Relaxed point defects in InSb (F-43m)

Each is one defect in a periodic cell, named by the atoms that it adds and removes. Nearby atoms may have rearranged, and its site needn't be the most stable one. Unless it was free, the lattice is the bulk crystal's, which may come from another functional.

Zr in place of one In atom (In26Sb27Zr, charge +1), relaxed in r2SCAN:
54
Lattice="9.8343 0 -9.8343 0 9.8343 -9.8343 9.8343 9.8343 0" pbc="T T T"
Sb 11.412 11.45 -18.1
Sb 14.736 14.738 -18.019
Sb 17.981 18.001 -17.974
In 13.117 9.855 -16.386
Sb 14.753 11.506 -14.751
Sb 11.487 14.736 -14.77
Sb 11.48 8.211 -14.744
Sb 8.202 11.476 -14.734
Sb 18.02 14.742 -14.736
Sb 14.749 18.029 -14.75
In 6.561 6.568 -13.104
In 9.836 9.832 -13.101
In 16.386 9.849 -13.116
In 13.101 13.112 -13.097
Sb 11.473 4.938 -11.475
Sb 8.195 8.199 -11.472
Sb 14.747 8.208 -11.473
Sb 4.938 11.479 -11.468
Sb 11.471 11.471 -11.47
Sb 8.207 14.749 -11.463
Sb 14.763 14.742 -11.481
Sb 11.533 18 -11.514
Sb 18.073 11.475 -11.421
In 6.541 3.297 -9.798
In 3.318 6.534 -9.799
In 9.832 6.567 -9.836
In 6.567 9.833 -9.832
In 13.099 9.828 -9.834
In 9.835 13.1 -9.832
Zr 9.818 19.545 -9.849
Sb 8.194 4.936 -8.195
Sb 4.927 8.211 -8.186
Sb 11.468 8.194 -8.197
Sb 8.198 11.471 -8.197
Sb 14.727 11.473 -8.201
Sb 11.464 14.747 -8.201
In 3.276 3.294 -6.554
In 9.808 3.29 -6.554
In 13.108 6.569 -6.562
In 9.831 9.827 -6.565
In 6.572 13.114 -6.568
In 6.524 0.052 -6.524
In 0.026 6.535 -6.514
In 6.553 6.564 -6.542
Sb 4.917 4.917 -4.918
Sb 8.197 8.205 -4.915
Sb 11.465 11.473 -4.936
In 3.309 0.054 -3.305
In 0.031 3.295 -3.287
In 6.562 3.298 -3.277
In 9.825 6.53 -3.31
In 3.29 6.564 -3.284
In 3.285 3.295 -0.03
In 6.524 6.533 -0.019

Zr in place of one In atom (In26Sb27Zr, charge -1, atomic moments summing to 1.2 μB), relaxed in r2SCAN:
54
Lattice="9.8343 0 -9.8343 0 9.8343 -9.8343 9.8343 9.8343 0" pbc="T T T"
In 13.108 13.111 -19.653
In 16.39 16.376 -19.647
Sb 11.472 11.479 -18.032
Sb 14.741 14.745 -18.028
Sb 18.031 18.005 -18.034
In 13.12 9.87 -16.383
In 9.852 13.112 -16.395
In 16.394 13.122 -16.39
In 13.124 16.398 -16.383
In 19.65 16.384 -16.388
In 16.406 19.643 -16.408
Sb 11.477 8.198 -14.761
Sb 8.192 11.474 -14.762
Sb 11.48 14.745 -14.764
Sb 14.749 18.057 -14.752
Sb 14.759 11.489 -14.743
Sb 18.027 14.754 -14.745
In 13.117 6.572 -13.111
In 9.834 9.835 -13.123
In 16.399 9.866 -13.103
In 6.557 13.104 -13.11
In 13.114 13.123 -13.107
In 19.652 13.121 -13.109
In 9.86 16.372 -13.118
In 16.378 16.4 -13.122
In 13.09 19.641 -13.096
Sb 11.481 4.923 -11.479
Sb 8.193 8.196 -11.476
Sb 14.763 8.198 -11.47
Sb 4.906 11.472 -11.478
Sb 11.473 11.471 -11.475
Sb 18.038 11.491 -11.463
Sb 8.193 14.747 -11.478
Sb 14.755 14.756 -11.472
Sb 11.462 18.006 -11.47
In 13.109 16.388 -9.851
In 9.835 6.553 -9.833
In 6.545 9.833 -9.835
In 13.123 9.837 -9.832
In 9.833 13.114 -9.832
In 16.392 13.12 -9.849
Zr 9.831 19.636 -9.834
Sb 8.19 4.923 -8.187
Sb 4.908 8.196 -8.191
Sb 11.474 8.197 -8.194
Sb 8.192 11.468 -8.194
Sb 14.759 11.478 -8.193
Sb 11.473 14.75 -8.193
In 6.557 6.57 -6.55
In 13.111 13.11 -6.555
In 9.835 9.835 -6.542
Sb 4.917 4.918 -4.915
Sb 8.196 8.195 -4.903
Sb 11.473 11.478 -4.908

Zr in place of one In atom (In26Sb27Zr, charge -3), relaxed in r2SCAN:
54
Lattice="9.8343 0 -9.8343 0 9.8343 -9.8343 9.8343 9.8343 0" pbc="T T T"
Sb 18.371 17.982 -18.392
Sb 14.779 14.848 -17.977
Sb 11.641 11.631 -17.859
In 16.599 19.351 -16.638
In 16.368 13.113 -16.395
In 9.878 13.2 -16.274
In 13.225 16.523 -16.281
Sb 8.163 11.414 -14.883
Sb 11.448 8.157 -14.772
Sb 14.737 11.471 -14.76
Sb 17.977 14.809 -14.765
Sb 11.546 14.859 -14.701
Sb 14.775 18.318 -14.716
In 9.814 9.866 -13.155
In 6.493 12.945 -13.169
In 19.639 13.162 -13.163
In 16.309 16.484 -13.196
In 16.378 9.851 -13.135
In 13.127 13.124 -13.117
In 9.811 16.37 -13.047
In 12.816 19.337 -12.912
Sb 8.115 14.634 -11.553
Sb 11.473 4.92 -11.46
Sb 8.183 8.208 -11.489
Sb 14.776 8.194 -11.464
Sb 4.767 11.394 -11.527
Sb 11.48 11.464 -11.485
Sb 18.012 11.493 -11.529
Sb 14.763 14.808 -11.506
Sb 11.063 18.01 -11.106
In 6.498 9.858 -9.867
In 9.81 13.109 -9.852
In 16.365 13.133 -9.873
In 6.613 16.359 -9.859
In 13.019 16.359 -9.872
In 9.848 6.6 -9.818
In 13.152 9.871 -9.812
In 3.382 13.179 -9.812
Zr 9.897 0.366 -9.731
Sb 8.215 4.909 -8.198
Sb 4.886 8.148 -8.233
Sb 11.503 8.224 -8.161
Sb 14.866 11.439 -8.166
Sb 8.169 11.454 -8.201
Sb 11.514 14.649 -8.163
In 6.558 6.548 -6.567
In 9.828 16.346 -6.631
In 3.306 9.78 -6.536
In 9.839 9.869 -6.519
In 13.138 12.986 -6.531
Sb 4.912 4.884 -4.926
Sb 8.197 8.18 -4.901
Sb 11.489 11.442 -4.815
In 3.287 6.556 -3.273

Zr in place of one In atom (In26Sb27Zr, charge -2, atomic moments summing to 1.7 μB), relaxed in r2SCAN:
54
Lattice="9.8343 0 -9.8343 0 9.8343 -9.8343 9.8343 9.8343 0" pbc="T T T"
In 13.129 13.12 -19.638
In 16.408 16.385 -19.64
Sb 18.076 18.058 -18.099
Sb 11.519 11.505 -17.979
Sb 14.754 14.761 -18.021
In 13.129 9.84 -16.372
In 9.861 13.122 -16.371
In 16.383 13.118 -16.385
In 13.128 16.392 -16.377
In 19.62 16.389 -16.427
In 16.421 19.62 -16.432
Sb 11.463 8.177 -14.772
Sb 8.187 11.467 -14.768
Sb 11.486 14.76 -14.751
Sb 14.747 18.073 -14.754
Sb 14.756 11.478 -14.746
Sb 18.025 14.759 -14.747
In 13.109 6.568 -13.105
In 9.837 9.832 -13.125
In 16.387 9.847 -13.116
In 6.562 13.096 -13.105
In 13.118 13.117 -13.119
In 19.628 13.104 -13.115
In 9.865 16.381 -13.096
In 16.363 16.391 -13.136
In 13.07 19.621 -13.081
Sb 11.475 4.903 -11.479
Sb 8.188 8.188 -11.48
Sb 14.764 8.189 -11.465
Sb 4.899 11.466 -11.479
Sb 11.477 11.468 -11.475
Sb 18.026 11.458 -11.478
Sb 8.192 14.748 -11.476
Sb 14.753 14.76 -11.474
Sb 11.402 18.058 -11.429
In 16.388 13.101 -9.875
In 13.073 16.393 -9.881
Zr 9.862 0.071 -9.807
In 9.835 6.545 -9.833
In 6.544 9.832 -9.831
In 13.127 9.837 -9.829
In 9.836 13.117 -9.832
Sb 8.187 4.903 -8.194
Sb 4.898 8.178 -8.204
Sb 11.476 8.193 -8.19
Sb 8.194 11.468 -8.19
Sb 14.769 11.479 -8.188
Sb 11.48 14.753 -8.188
In 6.562 6.567 -6.558
In 13.112 13.106 -6.558
In 9.839 9.837 -6.537
Sb 4.922 4.917 -4.911
Sb 8.203 8.187 -4.901
Sb 11.482 11.481 -4.899

Zr in place of one In atom (In26Sb27Zr, atomic moments summing to 0.6 μB), relaxed in r2SCAN:
54
Lattice="9.8343 0 -9.8343 0 9.8343 -9.8343 9.8343 9.8343 0" pbc="T T T"
In 13.101 13.1 -19.665
Sb 11.431 11.455 -18.056
Sb 14.724 14.734 -18.027
Sb 17.987 17.986 -17.997
In 13.117 9.87 -16.391
Sb 11.484 8.211 -14.752
Sb 14.748 11.505 -14.752
Sb 11.477 14.744 -14.759
Sb 14.751 18.034 -14.753
Sb 8.195 11.474 -14.749
Sb 18.027 14.745 -14.746
In 6.557 6.562 -13.113
In 13.116 6.568 -13.11
In 9.836 9.835 -13.111
In 16.381 9.868 -13.113
In 13.107 13.121 -13.098
Sb 11.479 4.926 -11.471
Sb 8.197 8.195 -11.475
Sb 14.75 8.207 -11.474
Sb 4.927 11.483 -11.473
Sb 11.471 11.474 -11.47
Sb 18.059 11.472 -11.461
Sb 14.772 14.74 -11.474
Sb 8.196 14.758 -11.465
Sb 11.524 17.995 -11.498
In 6.563 3.272 -9.833
In 3.316 6.544 -9.83
In 16.356 6.537 -9.827
In 9.834 6.557 -9.833
In 6.559 9.835 -9.837
In 13.11 9.834 -9.829
In 9.835 13.113 -9.831
Zr 9.819 19.573 -9.844
Sb 8.188 4.925 -8.196
Sb 4.923 8.21 -8.186
Sb 11.469 8.195 -8.194
Sb 8.196 11.474 -8.196
Sb 14.743 11.48 -8.194
Sb 11.475 14.756 -8.2
In 3.276 3.292 -6.551
In 9.822 3.288 -6.553
In 13.112 6.562 -6.555
In 9.833 9.834 -6.554
In 6.561 13.121 -6.566
In 6.543 0.011 -6.549
In 0.018 6.545 -6.53
In 6.56 6.569 -6.55
Sb 4.918 4.929 -4.915
Sb 8.19 8.209 -4.909
Sb 11.474 11.473 -4.92
In 3.297 0.013 -3.284
In 0.018 3.292 -3.284
In 6.564 3.293 -3.279
In 9.831 6.544 -3.295

One interstitial H atom (HIn27Sb27, charge +1), loosely relaxed in r2SCAN:
55
Lattice="9.8343 0 -9.8343 0 9.8343 -9.8343 9.8343 9.8343 0" pbc="T T T"
H 18.719 18.837 -18.892
Sb 11.519 11.513 -17.982
Sb 14.732 14.725 -18.034
Sb 17.782 17.774 -17.851
Sb 11.491 8.205 -14.753
Sb 8.205 11.46 -14.774
Sb 14.75 11.485 -14.769
Sb 11.467 14.753 -14.762
Sb 18.016 14.757 -14.784
Sb 14.723 18.01 -14.762
In 9.834 9.832 -13.118
In 13.104 13.114 -13.127
In 16.387 16.393 -13.128
Sb 17.966 11.526 -11.564
Sb 11.471 4.906 -11.502
Sb 8.19 8.191 -11.5
Sb 14.729 8.2 -11.517
Sb 4.91 11.462 -11.509
Sb 11.471 11.476 -11.494
Sb 8.197 14.724 -11.519
Sb 14.738 14.759 -11.499
Sb 11.493 17.997 -11.534
In 9.842 6.562 -9.873
In 6.56 9.841 -9.871
In 13.099 9.828 -9.858
In 9.829 13.107 -9.855
In 6.544 3.312 -9.845
In 3.297 6.568 -9.838
Sb 8.202 4.928 -8.232
Sb 4.936 8.199 -8.223
Sb 11.47 8.189 -8.225
Sb 8.193 11.468 -8.227
Sb 14.747 11.472 -8.244
Sb 11.488 14.739 -8.239
In 9.806 3.309 -6.564
In 6.555 6.544 -6.589
In 13.091 6.552 -6.582
In 3.315 9.806 -6.563
In 9.838 9.837 -6.597
In 6.568 13.096 -6.583
In 13.117 13.101 -6.59
In 6.476 0.043 -6.514
In 0.087 6.505 -6.525
Sb 4.92 4.902 -4.958
Sb 8.193 8.194 -4.972
Sb 11.468 11.47 -4.955
In 6.549 3.261 -3.319
In 3.286 6.526 -3.311
In 9.8 6.559 -3.322
In 6.548 9.803 -3.338
In 13.111 9.836 -3.323
In 9.84 13.136 -3.338
In 0.296 0.341 -0.324
In 6.463 6.46 -0.114
In 3.292 3.281 -0.034

One interstitial H atom (HIn27Sb27, charge -1), relaxed in r2SCAN:
55
Lattice="9.8343 0 -9.8343 0 9.8343 -9.8343 9.8343 9.8343 0" pbc="T T T"
In 13.023 13.025 -19.576
In 16.416 16.427 -19.624
Sb 11.224 11.264 -18.273
Sb 14.713 14.734 -18.051
Sb 17.984 17.998 -17.87
In 13.006 9.944 -16.491
In 9.922 13.03 -16.475
In 16.363 13.141 -16.385
In 13.128 16.373 -16.372
In 9.866 6.562 -16.314
In 6.569 9.88 -16.296
Sb 14.706 11.48 -14.793
Sb 11.448 14.738 -14.784
Sb 11.513 8.238 -14.732
Sb 8.236 11.531 -14.715
Sb 18.035 14.743 -14.73
Sb 14.768 18.03 -14.728
In 9.885 3.338 -13.085
In 6.58 6.564 -13.084
In 13.154 6.618 -13.067
In 3.368 9.882 -13.093
In 9.854 9.854 -13.088
In 16.391 9.92 -13.109
In 13.115 13.143 -13.138
In 6.608 13.17 -13.057
In 9.876 16.431 -13.082
Sb 11.502 11.502 -11.454
Sb 18.009 11.592 -11.49
Sb 14.766 14.745 -11.463
Sb 11.624 18.005 -11.51
Sb 11.527 4.949 -11.435
Sb 8.216 8.21 -11.449
Sb 14.793 8.252 -11.436
Sb 4.951 11.531 -11.429
Sb 8.243 14.795 -11.424
In 6.579 3.339 -9.782
In 3.348 6.567 -9.799
In 9.859 6.575 -9.806
In 6.577 9.855 -9.81
In 13.137 9.869 -9.8
In 9.866 13.133 -9.8
Sb 11.5 8.219 -8.165
Sb 8.213 11.502 -8.165
Sb 14.785 11.501 -8.152
Sb 11.504 14.784 -8.161
Sb 8.229 4.95 -8.138
Sb 4.933 8.239 -8.15
In 3.317 3.32 -6.515
In 6.597 6.618 -6.51
In 9.865 9.869 -6.528
Sb 4.957 4.964 -4.873
Sb 8.229 8.252 -4.873
Sb 11.514 11.501 -4.882
H 8.318 8.193 -1.513
In 9.346 9.321 -0.477

One interstitial H atom (HIn27Sb27, atomic moments summing to 0.5 μB), loosely relaxed in r2SCAN:
55
Lattice="9.8343 0 -9.8343 0 9.8343 -9.8343 9.8343 9.8343 0" pbc="T T T"
H 18.802 18.779 -18.946
Sb 14.718 14.708 -18.056
Sb 11.517 11.528 -18.019
Sb 17.71 17.737 -17.763
Sb 11.483 8.198 -14.775
Sb 8.205 11.468 -14.777
Sb 14.752 11.478 -14.77
Sb 18.026 14.746 -14.77
Sb 11.464 14.76 -14.764
Sb 14.74 18.008 -14.777
In 9.838 9.827 -13.131
In 13.11 13.119 -13.134
In 16.391 16.39 -13.141
Sb 18.008 11.541 -11.551
Sb 11.472 4.91 -11.514
Sb 8.192 8.192 -11.5
Sb 14.747 8.197 -11.51
Sb 4.903 11.462 -11.524
Sb 11.471 11.479 -11.496
Sb 8.193 14.75 -11.514
Sb 14.744 14.764 -11.497
Sb 11.51 18.039 -11.539
In 3.282 6.58 -9.862
In 9.844 6.555 -9.874
In 6.554 9.848 -9.875
In 13.102 9.821 -9.864
In 9.822 13.116 -9.861
In 16.39 13.138 -9.862
Sb 8.2 4.926 -8.226
Sb 4.926 8.205 -8.225
Sb 11.474 8.184 -8.22
Sb 8.19 11.475 -8.223
Sb 14.75 11.475 -8.248
Sb 11.48 14.755 -8.241
In 9.827 3.298 -6.575
In 13.11 6.54 -6.586
In 6.557 6.557 -6.587
In 3.293 9.832 -6.582
In 9.841 9.84 -6.593
In 6.558 13.113 -6.579
In 13.114 13.109 -6.6
In 6.477 0.041 -6.515
In 0.043 6.502 -6.529
Sb 4.92 4.907 -4.956
Sb 8.194 8.205 -4.955
Sb 11.482 11.473 -4.954
In 6.555 3.266 -3.312
In 3.283 6.542 -3.312
In 9.824 6.58 -3.305
In 6.565 9.835 -3.308
In 13.118 9.81 -3.34
In 9.835 13.125 -3.345
In 0.198 0.23 -0.226
In 6.467 6.47 -0.069
In 3.283 3.275 -0.048

One interstitial S atom (In27SSb27, charge -2), relaxed in r2SCAN:
55
Lattice="9.8343 0 -9.8343 0 9.8343 -9.8343 9.8343 9.8343 0" pbc="T T T"
Sb 14.761 14.752 -18.175
Sb 11.473 11.473 -18.029
Sb 18.023 18.02 -18.023
In 16.287 13.224 -16.283
In 13.257 16.274 -16.256
Sb 18.175 14.755 -14.76
Sb 14.75 18.206 -14.756
Sb 11.463 8.208 -14.742
Sb 14.75 11.342 -14.749
Sb 8.211 11.467 -14.738
S 14.751 14.743 -14.75
Sb 11.333 14.756 -14.746
In 16.246 16.272 -13.255
In 13.217 13.226 -13.21
In 13.111 6.563 -13.105
In 6.564 13.113 -13.104
In 9.821 9.817 -13.046
Sb 8.119 8.115 -11.552
Sb 11.463 4.929 -11.461
Sb 14.743 8.209 -11.459
Sb 4.932 11.466 -11.456
Sb 11.508 11.495 -11.515
Sb 18.027 11.476 -11.478
Sb 8.217 14.732 -11.453
Sb 11.479 18.02 -11.483
Sb 14.745 14.755 -11.326
In 6.563 3.274 -9.795
In 3.269 6.558 -9.783
In 9.833 6.633 -9.837
In 6.627 9.818 -9.846
In 13.044 9.821 -9.824
In 9.833 13.026 -9.831
In 9.834 19.658 -9.836
Sb 8.208 4.93 -8.208
Sb 4.925 8.21 -8.207
Sb 8.155 11.493 -8.151
Sb 14.735 11.469 -8.215
Sb 11.453 14.733 -8.217
Sb 11.543 8.121 -8.127
In 6.567 0.064 -6.57
In 3.276 3.284 -6.561
In 9.798 3.276 -6.559
In 0.053 6.557 -6.565
In 6.563 6.564 -6.562
In 3.275 9.8 -6.558
In 9.849 9.818 -6.621
Sb 4.921 4.921 -4.916
Sb 8.206 8.209 -4.927
Sb 11.458 11.469 -4.935
In 3.267 0.063 -3.269
In 0.041 3.276 -3.275
In 9.784 6.556 -3.272
In 6.56 9.798 -3.274
In 3.274 3.272 -0.036
In 6.567 6.555 -0.049

One interstitial S atom (In27SSb27), loosely relaxed in r2SCAN:
55
Lattice="9.8343 0 -9.8343 0 9.8343 -9.8343 9.8343 9.8343 0" pbc="T T T"
Sb 17.879 17.86 -17.997
Sb 14.723 14.756 -17.939
Sb 11.01 11.127 -17.582
In 16.371 13.08 -16.355
In 16.368 19.638 -16.39
In 19.626 16.356 -16.346
In 13.021 9.735 -16.148
Sb 8.401 11.405 -14.953
Sb 14.713 11.471 -14.699
Sb 17.984 14.723 -14.699
Sb 11.506 14.851 -14.664
Sb 14.734 18.079 -14.688
Sb 11.439 8.024 -14.596
In 6.793 13.049 -13.353
In 6.535 6.57 -13.082
In 9.842 9.806 -13.08
In 16.359 9.805 -13.088
In 13.107 13.13 -13.062
In 19.641 13.076 -13.084
Sb 5.129 11.547 -11.692
Sb 11.455 11.481 -11.456
Sb 8.178 14.727 -11.517
Sb 11.394 4.914 -11.437
Sb 8.139 8.245 -11.448
Sb 14.719 8.165 -11.442
Sb 17.97 11.465 -11.441
Sb 14.705 14.81 -11.425
Sb 11.421 18.109 -11.401
In 6.482 16.281 -9.852
In 3.225 6.615 -9.78
In 9.803 6.636 -9.825
In 19.434 9.721 -9.765
In 13.098 9.845 -9.817
In 6.489 9.914 -9.819
In 9.817 13.141 -9.829
In 16.342 13.125 -9.825
S 2.919 11.124 -9.492
Sb 8.103 5.022 -8.233
Sb 11.448 8.232 -8.167
Sb 4.821 8.312 -8.159
Sb 8.182 11.493 -8.184
Sb 14.738 11.475 -8.173
Sb 11.451 14.756 -8.168
In 9.858 3.579 -6.587
In 6.46 6.646 -6.574
In 3.279 3.3 -6.533
In 13.106 6.639 -6.514
In 9.797 9.857 -6.519
Sb 4.966 4.898 -4.911
Sb 8.166 8.193 -4.904
Sb 11.462 11.488 -4.904
In 3.255 0.067 -3.204
In 3.301 6.44 -3.202
In 9.825 6.627 -3.201
In 3.585 3.534 -0.288

One interstitial P atom (In27PSb27, charge -3), loosely relaxed in r2SCAN:
55
Lattice="9.8343 0 -9.8343 0 9.8343 -9.8343 9.8343 9.8343 0" pbc="T T T"
In 13.09 13.186 -19.548
Sb 11.43 11.389 -18.087
Sb 18.131 18.056 -18.058
Sb 14.845 14.737 -17.939
In 13.072 9.794 -16.378
In 13.116 16.05 -16.104
In 7.003 8.856 -15.609
Sb 11.252 14.395 -14.781
Sb 18.053 14.698 -14.807
Sb 11.403 8.183 -14.724
Sb 8.072 11.364 -14.749
Sb 14.731 11.413 -14.729
P 13.907 17.117 -13.935
In 16.448 16.713 -13.639
In 9.878 16.298 -13.187
In 13.082 6.575 -13.072
In 6.575 13.127 -13.098
In 9.797 9.885 -13.025
In 13.081 13.064 -13.029
In 19.523 13.142 -13.033
Sb 11.65 18.03 -11.758
Sb 14.859 14.821 -11.704
Sb 8.157 8.116 -11.492
Sb 11.438 4.911 -11.438
Sb 14.757 8.177 -11.409
Sb 11.55 11.357 -11.351
Sb 17.988 11.442 -11.398
Sb 8.247 14.734 -11.448
Sb 4.996 11.583 -11.298
In 13.176 16.338 -10.018
In 9.941 19.5 -10.023
In 16.126 13.084 -9.916
In 6.591 9.74 -9.801
In 9.878 13.054 -9.815
In 6.633 16.394 -9.792
In 9.84 6.579 -9.742
In 13.248 9.851 -9.604
Sb 8.103 4.837 -8.287
Sb 11.558 14.757 -8.282
Sb 4.867 8.133 -8.207
Sb 8.265 11.359 -8.175
Sb 11.617 8.029 -8.043
Sb 14.979 11.41 -7.967
In 9.622 3.071 -6.668
In 6.531 6.471 -6.574
In 13.121 13.067 -6.633
In 9.875 16.321 -6.636
In 9.934 9.726 -6.498
In 6.615 12.982 -6.539
Sb 14.106 9.34 -5.758
Sb 4.858 4.896 -4.888
Sb 8.175 8.123 -4.929
Sb 11.314 11.638 -4.902
In 3.347 0.417 -3.295
In 6.577 9.791 -3.254

One interstitial P atom (In27PSb27, charge -1), relaxed in r2SCAN:
55
Lattice="9.8343 0 -9.8343 0 9.8343 -9.8343 9.8343 9.8343 0" pbc="T T T"
In 16.341 16.33 -19.645
In 19.398 19.542 -19.382
Sb 14.732 14.523 -18.177
Sb 11.373 11.432 -18.002
Sb 17.779 17.933 -17.778
In 13.081 9.841 -16.393
In 9.97 13.22 -16.275
Sb 15.2 17.59 -15.193
Sb 11.45 8.174 -14.749
Sb 14.727 11.467 -14.742
Sb 8.254 11.569 -14.694
Sb 18.159 14.528 -14.734
Sb 11.57 14.956 -14.702
P 13.475 17.382 -13.355
In 6.765 6.418 -13.144
In 13.094 6.541 -13.101
In 9.851 9.844 -13.093
In 16.375 9.849 -13.086
In 13.139 13.189 -13.125
Sb 11.468 4.854 -11.474
Sb 8.226 8.173 -11.48
Sb 14.737 8.178 -11.456
Sb 4.922 11.418 -11.543
Sb 11.484 11.532 -11.495
Sb 8.197 14.774 -11.458
Sb 14.783 14.826 -11.492
Sb 18.02 11.408 -11.379
Sb 11.247 18.142 -11.244
In 6.534 9.797 -9.866
In 13.091 9.854 -9.858
In 3.211 12.926 -9.906
In 16.361 13.145 -9.868
In 13.091 16.479 -9.917
In 9.818 6.496 -9.828
In 9.818 13.114 -9.816
Sb 8.211 4.86 -8.163
Sb 4.899 8.196 -8.193
Sb 11.466 8.182 -8.244
Sb 8.197 11.411 -8.225
Sb 14.7 11.534 -8.221
Sb 11.466 14.796 -8.235
In 13.167 6.445 -6.8
In 3.234 3.338 -6.573
In 6.568 6.553 -6.584
In 9.831 9.79 -6.558
In 6.566 13.056 -6.574
In 9.812 16.32 -6.514
In 6.478 0.236 -6.438
Sb 11.5 11.432 -4.962
Sb 4.91 4.932 -4.926
Sb 8.163 8.2 -4.908
In 6.548 3.325 -3.246
In 9.845 6.657 -3.21
In 12.935 9.858 -3.159
In 9.897 12.934 -3.217

One interstitial P atom (In27PSb27, charge -2, atomic moments summing to 0.5 μB), relaxed in r2SCAN:
55
Lattice="9.8343 0 -9.8343 0 9.8343 -9.8343 9.8343 9.8343 0" pbc="T T T"
Sb 11.445 11.395 -18.075
Sb 18.145 17.999 -18.057
Sb 14.802 14.713 -17.974
In 13.094 16.007 -16.128
In 7.03 9.016 -15.681
Sb 18.045 14.759 -14.865
Sb 11.451 8.179 -14.741
Sb 8.155 11.416 -14.726
Sb 14.735 11.422 -14.728
Sb 11.248 14.404 -14.741
P 13.925 16.985 -13.937
In 16.4 16.66 -13.567
In 9.856 16.303 -13.154
In 13.114 6.572 -13.076
In 6.566 13.12 -13.099
In 9.667 3.38 -13.033
In 9.867 9.89 -13.046
In 13.101 13.071 -13.022
Sb 11.581 18.017 -11.655
Sb 14.896 14.763 -11.636
Sb 8.165 8.16 -11.54
Sb 11.437 4.944 -11.439
Sb 14.753 8.189 -11.398
Sb 4.938 11.546 -11.381
Sb 17.977 11.464 -11.415
Sb 8.222 14.723 -11.435
Sb 11.568 11.368 -11.346
In 13.201 16.323 -10.008
In 9.898 19.567 -9.974
In 13.076 3.322 -9.766
In 9.825 6.607 -9.763
In 6.564 9.774 -9.847
In 16.176 13.048 -9.843
In 9.872 13.052 -9.819
In 6.594 16.38 -9.789
In 13.238 9.847 -9.597
Sb 8.116 4.858 -8.282
Sb 11.595 14.71 -8.286
Sb 4.892 8.134 -8.232
Sb 8.239 11.371 -8.195
Sb 11.592 8.057 -8.034
Sb 14.995 11.346 -7.947
In 9.661 3.115 -6.682
In 9.958 16.31 -6.66
In 6.546 6.495 -6.575
In 3.276 9.793 -6.564
In 6.593 12.997 -6.555
In 13.157 13.038 -6.612
In 9.897 9.762 -6.503
Sb 14.106 9.218 -5.695
Sb 4.883 4.895 -4.904
Sb 8.179 8.134 -4.915
Sb 11.277 11.684 -4.916
In 3.202 0.353 -3.293
In 6.568 9.795 -3.252

One interstitial P atom (In27PSb27, atomic moments summing to 0.5 μB), loosely relaxed in r2SCAN:
55
Lattice="9.8343 0 -9.8343 0 9.8343 -9.8343 9.8343 9.8343 0" pbc="T T T"
In 16.341 16.352 -19.607
In 19.501 19.527 -19.508
Sb 14.702 14.59 -18.098
Sb 11.399 11.417 -18.035
Sb 17.857 17.991 -17.849
In 13.073 9.84 -16.377
In 9.861 13.134 -16.391
In 19.62 16.354 -16.335
Sb 15.405 17.577 -15.364
Sb 11.453 8.172 -14.738
Sb 14.735 11.447 -14.733
Sb 8.255 11.559 -14.671
Sb 18.126 14.566 -14.712
Sb 11.458 14.764 -14.74
P 13.558 17.428 -13.618
In 6.727 6.418 -13.084
In 13.096 6.55 -13.083
In 9.854 9.824 -13.088
In 16.381 9.839 -13.07
In 13.122 13.127 -13.122
In 9.839 16.407 -13.064
Sb 11.47 4.878 -11.458
Sb 8.211 8.186 -11.458
Sb 4.939 11.432 -11.502
Sb 11.479 11.494 -11.468
Sb 14.731 14.8 -11.491
Sb 14.744 8.175 -11.441
Sb 18.025 11.424 -11.395
Sb 8.186 14.775 -11.421
Sb 11.348 18.071 -11.348
In 3.231 12.984 -9.875
In 16.365 13.154 -9.883
In 9.832 6.514 -9.81
In 6.531 9.794 -9.823
In 13.1 9.825 -9.834
In 9.811 13.092 -9.816
In 13.068 16.42 -9.831
Sb 8.169 4.904 -8.18
Sb 4.886 8.186 -8.172
Sb 11.471 8.188 -8.189
Sb 8.177 11.436 -8.195
Sb 14.674 11.573 -8.249
Sb 11.419 14.78 -8.198
In 13.083 6.444 -6.655
In 3.24 3.353 -6.557
In 6.534 0.32 -6.534
In 6.551 6.565 -6.54
In 9.807 9.801 -6.542
In 6.542 13.073 -6.543
Sb 11.476 11.462 -4.968
Sb 4.907 4.929 -4.897
Sb 8.18 8.186 -4.879
In 3.137 0.091 -3.191
In 6.555 3.328 -3.235
In 9.887 12.981 -3.21

One interstitial C atom (CIn27Sb27, charge +2), loosely relaxed in r2SCAN:
55
Lattice="9.8343 0 -9.8343 0 9.8343 -9.8343 9.8343 9.8343 0" pbc="T T T"
In 16.401 16.394 -19.651
C 11.541 11.46 -18.799
Sb 14.631 14.647 -18.174
Sb 18.137 18.146 -18.12
Sb 11.387 11.388 -16.815
Sb 14.776 18.012 -14.867
Sb 17.99 14.791 -14.849
Sb 11.446 8.101 -14.697
Sb 8.101 11.464 -14.662
Sb 14.815 11.549 -14.686
Sb 11.545 14.826 -14.662
In 19.615 13.16 -13.21
In 16.397 16.426 -13.182
In 9.874 9.872 -13.094
In 13.104 13.105 -13.015
Sb 11.399 4.897 -11.507
Sb 8.195 8.211 -11.532
Sb 14.751 8.18 -11.462
Sb 4.873 11.398 -11.518
Sb 18.041 11.537 -11.501
Sb 8.194 14.743 -11.451
Sb 14.787 14.797 -11.498
Sb 11.549 18.059 -11.505
Sb 11.48 11.463 -11.421
In 9.854 6.619 -9.879
In 6.599 9.868 -9.883
In 16.34 13.088 -9.857
In 13.081 16.351 -9.859
In 13.125 9.808 -9.814
In 9.819 13.103 -9.814
Sb 8.16 4.958 -8.301
Sb 4.988 8.128 -8.297
Sb 11.463 8.196 -8.191
Sb 8.179 11.468 -8.193
Sb 14.737 11.478 -8.2
Sb 11.473 14.74 -8.207
In 6.517 13.161 -6.654
In 6.565 6.533 -6.569
In 13.135 6.521 -6.648
In 9.829 9.842 -6.565
In 16.426 9.845 -6.631
In 13.094 13.104 -6.561
In 9.818 16.41 -6.643
In 9.424 3.712 -6.168
In 3.705 9.42 -6.209
Sb 4.916 4.898 -4.942
Sb 8.2 8.18 -4.943
Sb 11.448 11.482 -4.935
In 13.136 9.801 -3.407
In 6.479 3.308 -3.197
In 3.32 6.478 -3.224
In 9.799 6.612 -3.206
In 6.61 9.777 -3.232
In 0.206 0.189 -0.072
In 3.096 3.083 -0.14
